Relaxed surfaces of CsAsO3 (R-3)

Miller indices refer to the conventional cell with roughly a = 5.0 Å, c = 26.1 Å. A slab's termination, or an adsorbate's site, needn't be the most stable one. Unless it was free, the lattice is the bulk crystal's, which may come from another functional.

A (11-20) slab (10 As, 10 Cs and 30 O atoms), relaxed in r2SCAN+rVV10:
50
Lattice="8.6429 0 0 2.881 8.6766 0 0 0 28.3258" pbc="T T F"
O 5.217 8.42 7.991
O 9.204 8.409 7.993
Cs 4.32 1.854 8.088
Cs 7.214 6.426 8.55
O 2.893 7.417 8.987
As 4.275 8.574 9.345
As 10.144 8.558 9.349
O 8.645 1.075 9.395
O 6.178 1.142 10.262
O 2.477 1.159 10.26
O 4.674 7.623 10.776
O 9.746 7.603 10.781
O 7.206 7.815 11.089
Cs 8.614 2.93 11.459
Cs 2.938 5.666 11.598
As 2.905 0.134 11.736
As 5.746 0.121 11.737
O 4.327 1.175 12.267
O 1.673 1.114 12.706
O 6.972 1.103 12.711
O 5.541 7.705 13.181
O 8.866 7.696 13.184
O 2.883 7.663 13.551
Cs 7.205 5.726 13.99
As 1.423 0.005 14.161
As 10.1 8.672 14.165
Cs 4.318 2.951 14.336
O 8.641 1.013 14.775
O 2.658 0.981 15.142
O 5.983 0.971 15.144
O 4.552 7.574 15.615
O 9.851 7.562 15.619
O 7.197 7.501 16.059
As 8.619 8.542 16.589
As 5.778 8.555 16.589
Cs 8.586 3.011 16.728
Cs 2.91 5.747 16.866
O 4.318 0.861 17.237
O 1.778 1.073 17.545
O 6.85 1.053 17.549
O 5.345 7.534 18.064
O 9.047 7.517 18.066
O 2.878 7.602 18.93
As 1.38 0.118 18.977
As 7.249 0.103 18.981
O 8.631 1.259 19.339
Cs 4.31 2.251 19.776
Cs 7.204 6.822 20.238
O 2.32 0.268 20.333
O 6.307 0.257 20.335

A (2-1-13) slab (10 As, 10 Cs and 30 O atoms), relaxed in r2SCAN+rVV10:
50
Lattice="8.6429 0 0 -1.4405 9.0282 0 0 0 27.5829" pbc="T T F"
Cs 0.004 1.122 7.456
O 0.58 8.103 8.037
O 5.217 8.08 8.066
O 4.334 0.795 8.965
Cs 7.25 6.434 9.242
O 2.89 7.481 9.334
As 1.503 8.692 9.282
As 4.282 8.687 9.294
O 1.848 1.136 9.73
O 6.812 1.133 9.737
Cs 4.276 3.301 10.25
O 1.079 8.242 10.939
O 4.677 8.252 10.961
O 7.205 8.54 11.198
As 1.422 0.664 11.465
As 7.227 0.664 11.477
O 0.005 1.824 11.617
O 2.655 1.912 12.042
O 5.995 1.916 12.047
Cs 2.863 6.772 12.349
Cs -0.055 4.211 12.877
O 1.674 0.112 13.197
O 6.985 0.119 13.214
O 4.324 0.218 13.569
As 2.896 1.38 13.79
As 5.747 1.378 13.793
O 4.319 2.54 14.014
O 1.657 2.639 14.369
O 6.968 2.646 14.386
Cs 7.258 7.575 14.705
Cs 4.339 5.014 15.234
O 2.648 0.842 15.536
O 5.988 0.846 15.541
O -0.005 0.934 15.965
As 1.416 2.094 16.106
As 7.221 2.094 16.117
O -0.002 3.246 16.384
O 2.526 3.534 16.622
O 6.124 3.545 16.644
Cs 2.926 8.486 17.333
O 1.831 1.625 17.846
O 6.795 1.622 17.853
O 4.312 4.306 18.249
As 2.921 3.099 18.289
As 5.7 3.094 18.301
Cs -0.048 5.352 18.341
O 4.309 1.963 18.618
O 1.986 3.706 19.517
O 6.623 3.684 19.546
Cs -0.004 1.636 20.127

A (0001) slab (4 As, 4 Cs and 12 O atoms), relaxed in r2SCAN+rVV10:
20
Lattice="4.99 0 0 -2.495 4.3215 0 0 0 30.8881" pbc="T T F"
Cs 0 0 8.212
O 1.972 0 10.072
O -0.986 1.708 10.072
O 1.509 2.614 10.072
As 2.495 1.44 11.122
As 0 2.881 11.122
O 3.016 0 12.172
O 0.987 1.71 12.172
O -1.508 2.612 12.172
Cs 0 0 14.025
Cs 0 2.881 16.863
O 1.508 0.269 18.716
O 4.003 1.171 18.716
O 1.974 2.881 18.716
As 0 0 19.767
As 2.495 1.44 19.766
O 3.481 0.267 20.816
O 0.986 1.173 20.816
O 3.018 2.881 20.816
Cs 0 2.881 22.676

A (01-15) slab (8 As, 8 Cs and 24 O atoms), relaxed in r2SCAN+rVV10:
40
Lattice="4.99 0 0 2.495 11.2764 0 0 0 28.4216" pbc="T T F"
Cs 2.529 2.859 6.554
O 5.027 2.891 7.716
O 1.528 0.873 8.394
O 4.016 0.31 8.987
As 4.991 1.789 8.985
Cs 2.558 9.004 9.084
O 3.449 2.488 9.746
As 2.499 0.935 9.947
O 4.458 10.516 10.338
O 0.982 1.968 10.433
O 6.511 9.448 11.582
O 3.029 0.823 11.692
As 4.996 10.362 12.114
Cs 5.02 6.276 12.195
O 4.013 8.821 12.283
Cs 4.964 2.25 12.93
O 3.484 11.014 12.958
As 2.499 9.456 13.154
O 1.951 7.733 13.518
O 5.978 10.414 13.666
O 4.002 6.618 14.756
O 3.039 9.299 14.904
As 2.491 7.577 15.268
Cs 2.521 3.506 15.492
O 1.506 6.019 15.464
O 5.967 8.211 16.138
Cs 4.96 10.757 16.226
As 4.984 6.671 16.308
O 4.456 4.934 16.73
O 3.469 7.585 16.839
O 1.513 3.788 17.988
O 5.522 6.517 18.084
As 4.986 4.822 18.475
O 4.036 3.268 18.675
Cs 2.432 8.028 19.337
As 2.494 3.967 19.437
O 3.469 5.446 19.435
O 5.957 4.883 20.027
O 2.458 2.865 20.706
Cs 4.956 2.897 21.868

A (10-17) slab (8 As, 8 Cs and 24 O atoms), relaxed in r2SCAN+rVV10 with the first 18 atoms held:
40
Lattice="4.99 0 0 -2.495 13.3026 0 0 0 27.0492" pbc="T T F"
Cs 2.495 5.177 11.314
O -0.53 12.608 11.513
As 2.495 1.092 11.646
O 3.477 2.68 11.607
O 4.007 0.596 12.624
As 0 2.184 12.585
O 0.53 3.971 12.717
Cs 2.495 11.401 12.916
O 1.512 1.291 13.222
O 3.478 5.261 13.827
Cs 0 8.453 14.133
O 4.46 2.581 14.332
O 0.982 5.956 14.426
As 0 4.367 14.464
O 1.512 3.871 15.442
As 2.495 5.46 15.403
O 3.025 7.246 15.536
Cs 2.495 1.374 15.735
Cs -0.037 9.841 6.697
O 2.457 10.046 7.812
O 0.94 12.111 8.232
Cs -0.072 2.025 8.501
O -1.544 12.763 8.766
As 2.474 11.293 8.937
O -0.978 10.696 9.792
As -0.023 12.249 9.786
O 3.02 0.687 9.931
O 1.49 11.296 10.395
O 0.981 1.954 11.021
O 4.009 4.597 16.028
O 1.005 8.558 16.655
O 1.97 5.864 17.118
As 2.518 7.605 17.263
O -1.517 9.158 17.257
As 0.021 8.561 18.112
O -0.951 7.091 18.283
Cs 0.072 4.527 18.548
O 1.555 7.743 18.817
O 0.038 9.808 19.237
Cs 2.532 10.013 20.352

A (01-18) slab (10 As, 10 Cs and 30 O atoms), relaxed in r2SCAN+rVV10:
50
Lattice="4.99 0 0 0 14.4251 0 0 0 29.0308" pbc="T T F"
Cs 2.535 4.943 7.048
O 0.044 4.726 8.182
O 1.53 2.605 8.402
Cs 0.066 13.835 8.402
O 4.019 1.932 8.852
As 0.004 3.373 9.179
O 1.975 0.584 9.938
As 2.502 2.326 9.932
O 3.451 3.887 10.072
O 0.984 3.225 10.631
Cs 2.54 10.431 10.91
O 4.028 13.697 10.923
O 1.531 12.926 11.468
As 2.511 0.043 11.642
O 3.035 1.834 11.606
O 4.457 11.602 12.432
As 0.015 13.355 12.464
O 0.999 0.494 12.605
Cs 4.968 2.95 13.132
O 3.491 14.183 13.167
Cs 0.011 7.041 13.28
O 1.509 10.245 13.395
O 4.004 9.495 13.927
As 0 11.048 14.114
O 0.544 12.82 14.135
O 1.951 8.137 14.895
As 2.495 9.908 14.917
O 3.481 11.461 15.104
O 0.986 10.711 15.636
Cs 2.484 13.916 15.751
Cs 2.517 3.581 15.899
O 3.994 6.773 15.863
O 1.496 6.037 16.426
As 2.48 7.602 16.567
O 3.028 9.355 16.598
O 4.45 4.698 17.424
As 4.974 6.489 17.388
O 0.964 8.03 17.563
O 3.457 7.259 18.107
Cs 4.945 10.525 18.12
O 1.511 3.306 18.399
O 4.034 2.645 18.959
As 4.983 4.206 19.099
O 0.52 5.948 19.093
As 2.491 3.158 19.852
O 3.466 4.6 20.179
O 0.965 3.926 20.629
Cs 2.429 7.122 20.629
O 2.451 1.806 20.849
Cs 4.95 1.588 21.983

A (01-12) slab (6 As, 6 Cs and 18 O atoms), relaxed in r2SCAN+rVV10:
30
Lattice="4.99 0 0 0 9.1424 0 0 0 28.012" pbc="T T F"
Cs 2.493 2.47 7.255
O 4.98 1.54 7.92
O 1.576 9.117 9.261
As 0.03 0.976 9.496
O 3.496 1.947 10.015
O 4.046 8.774 10.087
As 2.522 0.561 10.706
O 1.013 1.716 10.771
Cs 0.095 6.361 10.912
O 1.955 8.249 11.662
O 3.028 1.052 12.398
Cs 4.973 2.82 13.014
O 4.015 7.65 13.188
As 2.497 8.704 13.367
O 0.98 0.464 13.938
O 1.515 7.316 14.074
As 4.987 8.219 14.645
O 3.47 0.13 14.824
Cs 2.512 4.96 14.998
O 4.457 6.728 15.614
O 0.54 8.674 16.35
Cs 2.4 1.42 17.1
O 1.482 6.065 17.241
As 4.963 7.22 17.306
O 3.439 8.149 17.925
O 3.989 5.834 17.997
As 2.465 6.804 18.516
O 0.919 7.806 18.751
O 2.505 6.241 20.093
Cs 0.002 5.311 20.757

A (10-14) slab (8 As, 8 Cs and 24 O atoms), relaxed in r2SCAN+rVV10:
40
Lattice="4.99 0 0 0 10.4155 0 0 0 29.6017" pbc="T T F"
Cs 4.96 0.783 6.621
O 2.463 0.653 7.772
O 0.954 2.57 8.666
As 2.485 1.606 9.156
O 3.458 3.075 9.331
Cs 2.421 5.649 9.68
O 4.021 0.826 9.853
As 4.978 2.346 10.208
O 1.498 1.259 10.571
O 0.541 3.978 10.779
O 4.462 2.269 11.966
O 3.478 4.913 12.117
As 0.004 3.948 12.562
O 0.985 5.466 12.869
Cs 4.968 7.969 12.945
Cs 2.527 0.688 12.99
O 1.517 3.222 13.349
As 2.499 4.765 13.677
O 4.012 3.769 14.109
O 3.03 6.474 14.17
O 1.96 4.795 15.431
O 0.978 7.5 15.493
As 2.491 6.503 15.924
O 3.473 8.046 16.252
Cs 2.463 0.165 16.612
Cs 0.022 3.3 16.657
O 4.005 5.803 16.732
As 4.986 7.321 17.04
O 1.512 6.355 17.484
O 0.528 8.999 17.635
O 4.449 7.29 18.822
O 3.492 10.01 19.031
As 0.012 8.923 19.393
O 0.969 0.027 19.749
Cs 2.569 5.619 19.922
O 1.532 8.194 20.271
As 2.505 9.663 20.446
O 4.036 8.698 20.936
O 2.527 0.2 21.829
Cs 0.03 0.07 22.981

A (10-11) slab (6 As, 6 Cs and 18 O atoms), relaxed in r2SCAN+rVV10:
30
Lattice="4.99 0 0 -2.495 8.7954 0 0 0 28.8209" pbc="T T F"
Cs 0.008 6.836 7.357
O 2.51 7.802 8.064
O 3.422 0.387 9.616
As 2.468 8.15 9.7
O -1.001 7.117 10.096
O 0.952 0.605 10.467
O 1.482 7.245 10.862
As -0.022 8.4 10.962
Cs -0.069 2.852 11.61
O 3.033 0.913 12.117
O -0.531 7.675 12.568
Cs 2.533 5.817 12.886
As 2.493 0.21 13.744
O 0.974 1.275 13.718
O 1.519 8.025 14.172
O 3.471 1.478 14.649
As 0.002 0.497 15.077
O -0.974 8.228 15.103
Cs 2.457 3.686 15.935
O 0.531 1.828 16.253
O 1.957 8.59 16.704
Cs 0.069 6.651 17.211
As 0.022 1.103 17.858
O 3.508 2.258 17.959
O 1.543 0.103 18.354
O 1.001 2.386 18.725
As 2.522 1.353 19.121
O 4.063 0.321 19.205
O 2.48 1.701 20.757
Cs -0.008 2.667 21.464

A (0001) slab (6 As, 6 Cs and 18 O atoms), relaxed in r2SCAN+rVV10 with the first 10 atoms held:
30
Lattice="4.99 0 0 -2.495 4.3215 0 0 0 39.5647" pbc="T T F"
Cs 0 2.881 16.867
O 1.512 0.262 18.717
O 4.007 1.179 18.717
O 1.965 2.881 18.717
As 0 0 19.783
As 2.495 1.44 19.782
O 3.477 0.262 20.848
O 0.983 1.179 20.848
O 3.025 2.881 20.848
Cs 0 2.881 22.698
Cs 0 0 8.212
O 1.972 0 10.072
O -0.986 1.708 10.072
O 1.509 2.614 10.072
As 2.495 1.44 11.122
As 0 2.881 11.122
O 3.016 0 12.172
O 0.987 1.71 12.172
O -1.508 2.612 12.172
Cs 0 0 14.025
Cs 2.495 1.44 25.54
O -0.521 1.441 27.393
O 1.508 3.15 27.393
O -0.987 4.052 27.393
As 0 0 28.443
As 0 2.881 28.443
O 0.523 1.44 29.493
O -1.509 3.148 29.493
O 0.986 4.054 29.493
Cs 2.495 1.44 31.352
